Relaxed structures from a DFT study of the Σ13 (320)[001] symmetric tilt grain boundary in rock-salt MgO

They can include metastable forms and reference structures, such as a clean host or a free molecule. Learned potentials proposed many of the starting structures, and made any amorphous part.

One form of the boundary (52 Mg and 52 O atoms), relaxed in r2SCAN:
104
Lattice="4.2038 0 0 2.1019 7.5785 0 -2.1019 1.2648 31.3405" pbc="T T T"
O 1.051 3.789 0
Mg 3.153 3.789 0
Mg 3.153 6.711 0.565
O 5.255 6.711 0.564
Mg 1.051 2.032 1.19
O 3.153 2.031 1.193
O 3.153 4.958 1.714
Mg 5.255 4.964 1.72
O 1.051 0.305 2.379
Mg 3.153 0.296 2.382
O 1.051 3.192 2.914
Mg 3.153 3.192 2.909
Mg 3.153 6.134 3.429
O 5.255 6.139 3.438
Mg 1.051 1.472 4.179
O 3.153 1.469 4.182
Mg 1.051 4.4 4.573
O 3.153 4.378 4.564
O 3.153 7.402 5.475
Mg 5.255 7.396 5.502
O 1.051 2.693 5.901
Mg 3.153 2.688 5.899
Mg 3.153 5.538 6.152
O 5.255 5.556 6.184
Mg 1.051 1.146 7.288
O 3.153 1.099 7.306
O 3.153 4.026 7.5
Mg 1.051 4.052 7.497
O 1.051 5.364 8.945
O 1.051 2.448 9.017
Mg 3.153 2.445 9.014
Mg 3.153 5.347 8.974
Mg 5.255 7.05 9.883
O 3.153 7.08 9.853
Mg 1.051 4.12 10.476
O 3.153 4.105 10.489
Mg 1.051 1.243 10.851
O 3.153 1.245 10.858
O 1.051 5.9 11.669
Mg 3.153 5.901 11.667
O 1.051 2.939 12.138
Mg 3.153 2.942 12.142
O 3.153 7.647 12.748
Mg 5.255 7.639 12.755
Mg 1.051 4.714 13.359
O 3.153 4.709 13.361
Mg 1.051 1.792 13.892
O 3.153 1.795 13.891
O 1.051 6.47 14.528
Mg 3.153 6.469 14.524
O 1.051 3.541 15.075
Mg 3.153 3.543 15.078
Mg -1.051 0.632 15.67
O 1.051 0.632 15.67
Mg 1.051 5.3 16.263
O 3.153 5.302 16.265
Mg 1.051 2.374 16.817
O 3.153 2.374 16.812
O 1.051 7.049 17.45
Mg 3.153 7.051 17.449
O 1.051 4.135 17.98
Mg 3.153 4.13 17.982
Mg -1.051 1.204 18.586
O 1.051 1.196 18.592
Mg 1.051 5.902 19.199
O 3.153 5.904 19.202
Mg 1.051 2.942 19.673
O 3.153 2.943 19.671
O 1.051 7.599 20.483
Mg 3.153 7.6 20.49
O 1.051 4.739 20.851
Mg 3.153 4.723 20.864
Mg -1.051 1.794 21.457
O 1.051 1.763 21.487
Mg 1.051 6.398 22.326
O 3.153 6.396 22.324
Mg 1.051 3.496 22.366
O 3.153 3.479 22.395
O 1.051 4.817 23.841
Mg 3.153 4.791 23.843
O 1.051 7.744 24.034
Mg 3.153 7.698 24.052
O -1.051 3.287 25.156
Mg 1.051 3.305 25.189
O 3.153 6.15 25.44
Mg 1.051 6.155 25.442
Mg -1.051 1.448 25.838
O 1.051 1.441 25.866
Mg 3.153 4.443 26.767
O 1.051 4.465 26.777
O 1.051 7.375 27.158
Mg 3.153 7.372 27.162
O -1.051 2.704 27.903
Mg 1.051 2.709 27.912
Mg 1.051 5.651 28.431
O 3.153 5.652 28.426
Mg 1.051 8.548 28.959
O 3.153 8.538 28.961
Mg -1.051 3.879 29.621
O 1.051 3.885 29.626
O 1.051 6.812 30.148
Mg 3.153 6.811 30.151
O -1.051 2.132 30.777
Mg 1.051 2.133 30.775

One form of the boundary (52 Mg and 52 O atoms), relaxed in r2SCAN:
104
Lattice="4.2038 0 0 2.1019 7.5785 0 -2.1019 1.2632 31.3425" pbc="T T T"
Mg 0 0 0
O 2.102 0 0
O 2.102 2.922 0.564
Mg 4.204 2.921 0.565
O 2.102 5.82 1.192
Mg 4.204 5.822 1.189
Mg 2.102 1.175 1.719
O 4.204 1.169 1.714
Mg 2.102 4.085 2.381
O 4.204 4.094 2.379
Mg 2.102 6.981 2.909
O 4.204 6.981 2.914
O 2.102 2.35 3.438
Mg 4.204 2.346 3.429
O 2.102 5.258 4.182
Mg 4.204 5.261 4.178
O 0 0.588 4.564
Mg 2.102 0.611 4.573
Mg 2.102 3.606 5.502
O 4.204 3.612 5.473
Mg 2.102 6.477 5.898
O 4.204 6.482 5.901
Mg 4.204 1.749 6.151
O 2.102 1.767 6.185
O 2.102 4.887 7.306
Mg 4.204 4.935 7.287
O 2.102 7.815 7.5
Mg 4.204 7.841 7.498
O 2.102 1.574 8.946
Mg 0 1.558 8.975
Mg 2.102 6.234 9.014
O 4.204 6.235 9.017
Mg 2.102 3.261 9.883
O 4.204 3.29 9.855
O 2.102 7.893 10.49
Mg 4.204 7.91 10.477
O 2.102 5.033 10.859
Mg 4.204 5.032 10.851
Mg 0 2.112 11.668
O 2.102 2.11 11.67
Mg 2.102 6.73 12.142
O 4.204 6.728 12.139
O 4.204 3.857 12.75
Mg 2.102 3.849 12.755
O 0 0.919 13.361
Mg 2.102 0.924 13.36
O 2.102 5.583 13.891
Mg 4.204 5.581 13.893
Mg 0 2.679 14.525
O 2.102 2.679 14.529
Mg 2.102 7.332 15.079
O 4.204 7.33 15.076
O 0 4.421 15.671
Mg 2.102 4.421 15.671
O 0 1.512 16.266
Mg 2.102 1.51 16.264
O 2.102 6.162 16.813
Mg 4.204 6.162 16.818
Mg 0 3.261 17.45
O 2.102 3.259 17.451
Mg 2.102 7.918 17.983
O 4.204 7.923 17.981
O 0 4.985 18.593
Mg 2.102 4.993 18.587
O 0 2.114 19.203
Mg 2.102 2.111 19.2
O 2.102 6.732 19.672
Mg 4.204 6.73 19.674
Mg 0 3.809 20.492
O 2.102 3.808 20.483
Mg 0 0.932 20.865
O 2.102 0.949 20.853
O 0 5.552 21.488
Mg 2.102 5.581 21.459
O 0 2.606 22.326
Mg 2.102 2.607 22.328
O 2.102 7.267 22.397
Mg 4.204 7.284 22.368
Mg 0 1.001 23.845
O 2.102 1.027 23.842
O 2.102 3.955 24.037
Mg 0 3.906 24.055
Mg 0 7.093 25.191
O 2.102 7.075 25.158
O 0 2.36 25.442
Mg 2.102 2.364 25.444
Mg 2.102 5.236 25.841
O 0 5.23 25.869
Mg 2.102 8.231 26.769
O 4.204 8.253 26.779
Mg 0 3.581 27.165
O 2.102 3.584 27.161
Mg 0 6.496 27.914
O 2.102 6.492 27.905
O 0 1.861 28.428
Mg 2.102 1.86 28.434
O 0 4.747 28.964
Mg 2.102 4.757 28.961
O 0 7.673 29.628
Mg 2.102 7.667 29.623
Mg 0 3.02 30.153
O 2.102 3.021 30.15
Mg 0 5.92 30.777
O 2.102 5.92 30.779

One form of the boundary (52 Mg and 52 O atoms), relaxed in r2SCAN:
104
Lattice="4.2038 0 0 2.1019 7.5785 0 0 3.4143 31.1881" pbc="T T T"
O 1.051 3.789 0
Mg 3.153 3.789 0
Mg 3.153 6.711 0.596
O 5.255 6.719 0.595
Mg 1.051 2.021 1.165
O 3.153 2.016 1.171
O 3.153 4.98 1.711
Mg 5.255 4.974 1.707
O 1.051 0.289 2.405
Mg 3.153 0.295 2.408
O 1.051 3.192 2.835
Mg 3.153 3.207 2.845
Mg 3.153 6.162 3.616
O 5.255 6.18 3.615
Mg 1.051 1.475 4.141
O 3.153 1.473 4.148
Mg 5.255 4.367 4.434
O 3.153 4.382 4.464
O 3.153 7.425 5.561
Mg 5.255 7.44 5.57
O 1.051 2.808 5.734
Mg 3.153 2.828 5.741
Mg 1.051 1.286 7.207
O 3.153 1.28 7.208
Mg 1.051 4.121 7.221
O 3.153 4.13 7.223
Mg 3.153 6.061 7.183
O 5.255 6.07 7.18
O 1.051 2.788 8.693
Mg 3.153 2.808 8.687
O 3.153 7.4 8.837
Mg 5.255 7.417 8.828
Mg 1.051 4.325 10.009
O 3.153 4.34 9.978
Mg 1.051 1.44 10.279
O 3.153 1.439 10.274
Mg 3.153 6.128 10.794
O 5.255 6.146 10.793
O 1.051 3.152 11.604
Mg 3.153 3.168 11.592
O 3.153 7.829 12.008
Mg 5.255 7.831 12.006
Mg 1.051 4.928 12.729
O 3.153 4.932 12.722
Mg 1.051 1.984 13.271
O 3.153 1.982 13.267
Mg 3.153 6.664 13.811
O 5.255 6.673 13.809
O 1.051 3.747 14.458
Mg 3.153 3.754 14.453
O 3.153 8.407 14.994
Mg 5.255 8.406 14.994
Mg 1.051 5.496 15.594
O 3.153 5.496 15.594
Mg 1.051 2.587 16.195
O 3.153 2.585 16.194
Mg 3.153 7.239 16.735
O 5.255 7.246 16.73
O 1.051 4.32 17.379
Mg 3.153 4.329 17.378
O 3.153 9.01 17.921
Mg 5.255 9.009 17.917
O 3.153 6.061 18.466
Mg 5.255 6.065 18.459
Mg 1.051 3.162 19.182
O 3.153 3.164 19.18
Mg 3.153 7.824 19.596
O 5.255 7.84 19.584
O 1.051 4.847 20.395
Mg 3.153 4.865 20.394
O 3.153 9.554 20.915
Mg 5.255 9.553 20.909
O 3.153 6.652 21.21
Mg 5.255 6.668 21.179
Mg 1.051 3.576 22.36
O 3.153 3.592 22.351
Mg 3.153 8.185 22.501
O 5.255 8.205 22.495
O 1.051 4.923 24.008
Mg 3.153 4.931 24.005
O 3.153 6.862 23.965
Mg 5.255 6.872 23.968
O 3.153 9.713 23.98
Mg 5.255 9.706 23.981
Mg 3.153 8.164 25.447
O 5.255 8.185 25.454
Mg 1.051 3.552 25.618
O 3.153 3.568 25.627
O 3.153 6.61 26.724
Mg 1.051 6.626 26.754
O 3.153 9.52 27.041
Mg 5.255 9.517 27.047
O 1.051 4.813 27.573
Mg 3.153 4.831 27.572
Mg 3.153 7.786 28.343
O 5.255 7.8 28.353
Mg 3.153 10.698 28.78
O 5.255 10.703 28.783
Mg 1.051 6.019 29.482
O 3.153 6.013 29.477
O 3.153 8.977 30.017
Mg 5.255 8.972 30.023
O 1.051 4.274 30.593
Mg 3.153 4.282 30.592

One form of the boundary (106 Mg and 106 O atoms), relaxed in r2SCAN:
212
Lattice="8.4075 0 0 -2.1019 7.5785 0 2.1016 0.8633 31.9254" pbc="T T T"
Mg -1.051 3.789 0
O 1.05 3.787 0.001
Mg 3.153 3.789 0
O 5.256 3.791 -0.001
Mg -1.048 6.709 0.578
O 1.054 6.706 0.566
Mg 3.15 6.707 0.568
O 5.252 6.705 0.577
Mg 1.052 2.035 1.18
O 3.156 2.038 1.189
Mg 5.254 2.038 1.186
O 7.354 2.04 1.181
O -1.052 4.954 1.739
Mg 1.051 4.956 1.729
O 3.153 4.95 1.724
Mg 5.255 4.957 1.735
O 1.049 0.305 2.317
Mg 7.359 0.3 2.32
Mg 3.151 0.293 2.366
O 5.256 0.303 2.364
O 1.048 3.188 2.932
Mg 3.157 3.192 2.922
O 5.258 3.201 2.929
Mg 7.354 3.199 2.935
O 1.071 6.123 3.445
Mg 3.127 6.123 3.438
Mg -1.022 6.141 3.46
O 5.229 6.132 3.456
Mg 1.061 1.458 4.153
O 3.163 1.476 4.165
Mg 5.245 1.479 4.159
O 7.345 1.478 4.152
Mg 1.04 4.372 4.61
O 3.158 4.355 4.6
Mg 5.272 4.38 4.636
O 7.354 4.369 4.648
O -1.056 7.295 5.131
Mg 5.269 7.295 5.132
Mg 1.035 7.354 5.422
O 3.155 7.367 5.395
Mg 3.142 2.685 5.926
O 5.262 2.719 5.924
O 1.046 2.62 5.975
Mg 7.372 2.661 5.965
O 1.103 5.514 6.229
Mg 3.091 5.512 6.194
Mg -0.923 5.613 6.288
O 5.161 5.602 6.277
Mg 5.194 1.165 7.223
O 3.23 1.142 7.267
O 7.193 1.031 7.385
Mg 1.222 1.059 7.415
O 7.354 3.912 7.628
Mg 1.051 4.01 7.605
O 3.16 4.018 7.605
Mg 5.26 3.96 7.621
O -1.092 6.792 7.793
Mg 5.463 6.772 7.772
Mg 7.347 2.387 9.143
O 5.183 5.373 9.106
Mg 7.465 5.376 9.103
O 1.069 2.297 9.173
Mg 3.171 2.33 9.176
O 5.24 2.399 9.155
O 1.091 5.227 9.171
Mg 3.094 5.226 9.198
Mg 1.023 6.861 10.238
O 3.165 6.902 10.197
O -1.067 6.845 10.424
Mg 5.279 6.841 10.442
Mg 1.039 3.943 10.681
O 3.169 3.939 10.693
Mg 5.269 3.964 10.664
O 7.344 3.953 10.657
Mg 1.053 1.083 11.116
O 3.162 1.092 11.096
Mg 5.254 1.081 11.117
O 7.347 1.094 11.146
O 1.07 5.693 11.966
Mg 3.136 5.701 11.961
O 5.232 5.67 11.998
Mg 7.375 5.685 11.99
O 1.051 2.758 12.376
Mg 3.159 2.762 12.377
O 5.256 2.761 12.377
Mg 7.351 2.762 12.375
O -1.053 7.444 13.114
Mg 1.044 7.439 13.066
O 3.155 7.45 13.053
Mg 5.261 7.443 13.118
Mg 1.057 4.505 13.64
O 3.15 4.5 13.642
Mg 5.249 4.498 13.647
O 7.359 4.496 13.642
Mg 1.051 1.597 14.175
O 3.156 1.605 14.162
Mg 5.254 1.598 14.168
O 7.353 1.609 14.178
O 1.056 6.262 14.826
Mg 3.15 6.267 14.823
O 5.25 6.263 14.837
Mg 7.359 6.271 14.83
O 1.051 3.341 15.36
Mg 3.153 3.341 15.36
O 5.254 3.342 15.36
Mg 7.356 3.341 15.362
O 1.051 0.432 15.963
O 5.255 0.432 15.963
Mg 7.356 0.434 15.974
Mg 1.051 8.008 15.952
Mg 1.051 5.101 16.563
O 3.153 5.1 16.565
Mg 5.254 5.101 16.566
O 7.356 5.101 16.565
Mg 1.048 2.171 17.095
O 3.158 2.178 17.088
Mg 5.257 2.175 17.103
O 7.352 2.18 17.1
O 1.054 6.833 17.747
Mg 7.356 6.844 17.75
Mg 3.153 6.843 17.757
O 5.251 6.837 17.764
O 1.048 3.946 18.284
Mg 3.159 3.944 18.279
O 5.258 3.941 18.284
Mg 7.35 3.937 18.285
Mg 3.146 0.998 18.808
O 9.46 0.998 18.811
O 5.253 0.992 18.872
Mg 7.363 1.003 18.86
O 3.151 5.681 19.549
Mg 5.248 5.68 19.549
O 7.357 5.683 19.549
Mg 1.056 5.68 19.551
Mg 1.032 2.757 19.935
O 3.175 2.771 19.927
Mg 5.271 2.741 19.965
O 7.338 2.749 19.96
O 1.06 7.348 20.779
O 5.245 7.35 20.83
Mg 3.153 7.361 20.808
Mg 7.354 7.359 20.809
O 5.238 4.503 21.232
Mg 7.368 4.499 21.245
O 1.063 4.488 21.268
Mg 3.139 4.477 21.262
Mg 3.128 1.6 21.483
O 9.474 1.597 21.501
O 5.242 1.54 21.728
Mg 7.384 1.581 21.688
Mg 5.314 3.215 22.728
Mg 5.236 6.112 22.749
Mg 0.942 3.066 22.823
O 3.225 3.069 22.82
O 7.316 3.215 22.754
O 3.167 6.042 22.77
Mg 1.06 6.054 22.783
O 7.339 6.145 22.752
O 9.499 1.65 24.133
Mg 2.944 1.67 24.154
O 5.247 4.424 24.321
Mg 7.357 4.432 24.321
O 1.054 4.53 24.297
Mg 3.147 4.481 24.305
O 1.214 7.41 24.54
Mg 7.186 7.383 24.51
Mg 3.213 7.277 24.702
O 5.177 7.299 24.659
O 3.246 2.84 25.648
Mg 9.33 2.829 25.637
Mg 5.316 2.93 25.731
O 7.304 2.928 25.696
O 3.145 5.722 26.002
Mg 1.035 5.78 25.961
Mg 5.265 5.757 26
O 7.362 5.822 25.951
O 5.252 1.075 26.531
Mg 7.372 1.087 26.503
Mg 3.138 1.147 26.793
O 9.464 1.147 26.795
O 1.053 4.073 27.278
Mg 3.136 4.062 27.29
O 5.249 4.087 27.325
Mg 7.368 4.069 27.316
O 1.063 6.964 27.773
Mg 3.162 6.963 27.766
O 5.244 6.966 27.76
Mg 7.347 6.984 27.773
O 3.178 2.31 28.47
Mg 5.28 2.319 28.487
O 7.336 2.319 28.481
Mg 9.429 2.301 28.465
Mg 1.053 5.242 28.991
O 3.149 5.24 28.996
Mg 5.251 5.25 29.004
O 7.359 5.254 28.993
Mg 1.049 8.141 29.605
O 3.151 8.139 29.561
Mg 5.256 8.148 29.559
O 7.358 8.137 29.609
Mg 3.153 3.485 30.19
O 5.254 3.492 30.201
Mg 7.356 3.485 30.196
O 9.459 3.488 30.186
O 1.054 6.401 30.745
Mg 3.153 6.404 30.74
O 5.251 6.404 30.737
Mg 7.355 6.407 30.746
O 3.156 1.736 31.348
Mg 9.455 1.733 31.348
Mg 5.258 1.735 31.358
O 7.354 1.736 31.359

One form of the boundary (102 Mg and 102 O atoms), relaxed in r2SCAN:
204
Lattice="8.4075 0 0 2.1019 7.5785 0 2.102 -4.9831 30.7584" pbc="T T T"
O 1.051 3.789 0
Mg 3.147 3.793 0.002
O 5.255 3.789 0
Mg 7.363 3.786 -0.002
Mg 3.153 6.701 0.594
O 5.258 6.706 0.594
Mg 7.356 6.703 0.596
O 9.454 6.705 0.597
Mg 1.051 2.042 1.144
O 7.355 2.03 1.149
O 3.154 2.037 1.153
Mg 5.255 2.039 1.156
O 3.155 4.97 1.737
Mg 5.252 4.964 1.739
O 7.354 4.966 1.78
Mg 9.461 4.956 1.784
O 1.054 0.273 2.345
Mg 3.156 0.285 2.348
O 5.25 0.285 2.343
Mg 7.353 0.278 2.336
Mg 3.124 3.225 2.88
O 5.279 3.216 2.875
Mg 7.382 3.206 2.86
O 9.439 3.206 2.867
Mg 3.143 6.12 3.568
O 5.267 6.14 3.567
Mg 7.366 6.142 3.573
O 9.447 6.138 3.579
O 7.351 1.437 4.019
Mg 1.062 1.455 4.026
O 3.155 1.452 4.064
Mg 5.238 1.463 4.053
O 3.158 4.38 4.552
Mg 5.24 4.38 4.554
O 7.355 4.448 4.809
Mg 9.474 4.435 4.837
O 5.247 -0.199 5.339
Mg 7.367 -0.233 5.34
O 1.056 -0.298 5.389
Mg 3.137 -0.256 5.379
Mg 7.418 2.593 5.613
O 9.406 2.595 5.648
Mg 3.023 2.695 5.707
O 5.349 2.683 5.696
Mg 7.416 5.823 6.635
O 9.381 5.8 6.679
Mg 2.982 5.716 6.826
O 5.417 5.688 6.795
O 3.156 0.991 7.044
Mg 5.249 1.04 7.037
O 7.349 1.096 7.022
Mg 9.458 1.089 7.021
O 3.193 3.872 7.213
Mg 5.046 3.851 7.191
Mg 3.044 2.454 8.52
O 5.326 2.45 8.523
O 1.033 -0.626 8.588
Mg 7.338 -0.592 8.59
Mg 3.162 -0.535 8.559
O 5.269 -0.524 8.57
Mg 7.415 2.303 8.615
O 9.418 2.304 8.589
O 7.344 3.978 9.615
Mg 9.487 3.938 9.655
O 3.169 3.921 9.842
Mg 5.23 3.918 9.861
O 3.165 1.029 10.074
Mg 5.241 1.041 10.081
O 7.34 1.015 10.11
Mg 9.47 1.02 10.097
Mg 3.151 5.738 10.532
Mg 7.357 5.736 10.534
O 9.449 5.746 10.513
O 5.264 5.75 10.562
O 5.277 2.746 11.416
Mg 3.134 2.761 11.408
Mg 7.374 2.778 11.378
O 9.44 2.769 11.383
Mg 3.158 -0.162 11.791
O 5.253 -0.162 11.793
Mg 7.35 -0.162 11.793
O 9.459 -0.165 11.793
O 3.155 4.52 12.531
Mg 5.248 4.519 12.536
O 7.354 4.526 12.47
Mg 9.465 4.515 12.482
O 3.15 1.572 13.058
Mg 5.261 1.574 13.064
O 7.36 1.577 13.059
Mg 9.452 1.582 13.057
O 3.156 -1.315 13.595
Mg 5.255 -1.325 13.585
O 7.353 -1.318 13.578
Mg 9.458 -1.326 13.592
Mg 3.15 3.348 14.247
Mg 7.359 3.344 14.239
O 9.454 3.339 14.242
O 5.26 3.34 14.254
Mg 3.153 0.418 14.779
O 5.255 0.419 14.777
Mg 7.356 0.418 14.776
O 9.458 0.418 14.777
O 1.051 -2.492 15.379
Mg 3.154 -2.49 15.39
O 5.255 -2.492 15.379
Mg 9.458 5.085 15.368
O 3.153 2.178 15.982
Mg 5.255 2.178 15.982
O 7.356 2.177 15.982
Mg 9.458 2.178 15.98
Mg 9.461 -0.752 16.511
O 3.158 -0.744 16.516
Mg 5.252 -0.748 16.519
O 7.352 -0.745 16.504
Mg 3.153 3.921 17.166
O 5.259 3.914 17.18
Mg 7.357 3.92 17.174
O 9.455 3.91 17.163
Mg 3.159 1.014 17.701
O 5.252 1.019 17.7
Mg 7.351 1.021 17.695
O 9.461 1.023 17.7
Mg 7.363 -1.924 18.223
O 9.457 -1.925 18.227
Mg 3.146 -1.92 18.276
O 5.257 -1.931 18.288
O 3.153 2.761 18.966
Mg 5.261 2.757 18.965
O 7.358 2.758 18.965
Mg 9.453 2.757 18.967
O 7.334 -0.151 19.343
O 3.172 -0.174 19.376
Mg 5.238 -0.182 19.381
Mg 9.477 -0.166 19.351
O 3.163 -3.151 20.245
O 7.348 -3.154 20.196
Mg 5.254 -3.14 20.225
Mg 9.461 -3.143 20.226
O 5.271 1.58 20.649
Mg 3.141 1.576 20.661
Mg 7.371 1.554 20.678
O 9.446 1.566 20.685
Mg 7.382 -1.322 20.898
O 9.442 -1.326 20.916
O 5.268 -1.383 21.144
Mg 3.125 -1.342 21.103
Mg 5.196 0.292 22.143
O 7.285 0.145 22.235
Mg 9.567 0.142 22.238
O 3.193 0.291 22.17
O 7.342 3.119 22.189
Mg 9.45 3.13 22.2
Mg 5.273 3.187 22.168
O 11.578 3.221 22.171
O 9.418 -1.277 23.546
Mg 7.565 -1.256 23.567
Mg 3.153 1.507 23.737
O 5.263 1.499 23.737
Mg 7.363 1.555 23.721
O 9.456 1.604 23.714
Mg 9.629 -3.12 23.933
O 7.194 -3.093 23.964
O 3.231 -3.205 24.08
Mg 5.195 -3.228 24.123
O 7.263 -0.088 25.063
Mg 9.588 -0.099 25.052
O 3.206 0 25.111
Mg 5.194 0.003 25.146
Mg 5.245 2.828 25.418
O 7.365 2.795 25.42
Mg 9.474 2.851 25.379
O 11.555 2.893 25.37
O 5.257 -1.853 25.949
Mg 3.138 -1.84 25.921
Mg 7.371 -1.785 26.205
O 9.453 -1.784 26.207
Mg 7.374 1.132 26.706
O 9.456 1.143 26.694
Mg 11.55 1.14 26.732
O 5.261 1.159 26.74
O 3.164 -3.543 27.18
Mg 5.246 -3.546 27.185
O 7.345 -3.545 27.191
Mg 9.469 -3.525 27.19
O 3.173 -0.611 27.892
Mg 5.23 -0.611 27.898
O 7.332 -0.62 27.883
Mg 9.488 -0.629 27.879
Mg 5.259 2.318 28.423
O 7.361 2.31 28.415
Mg 9.456 2.311 28.41
O 11.557 2.322 28.413
Mg 3.151 -2.36 28.974
O 5.257 -2.371 28.978
Mg 7.359 -2.369 29.019
O 9.456 -2.374 29.021
O 5.256 0.565 29.61
Mg 7.356 0.556 29.603
O 9.457 0.558 29.605
Mg 11.561 0.554 29.614
O 3.157 -4.11 30.161
Mg 5.255 -4.108 30.163
O 7.353 -4.111 30.165
Mg 9.459 -4.106 30.164
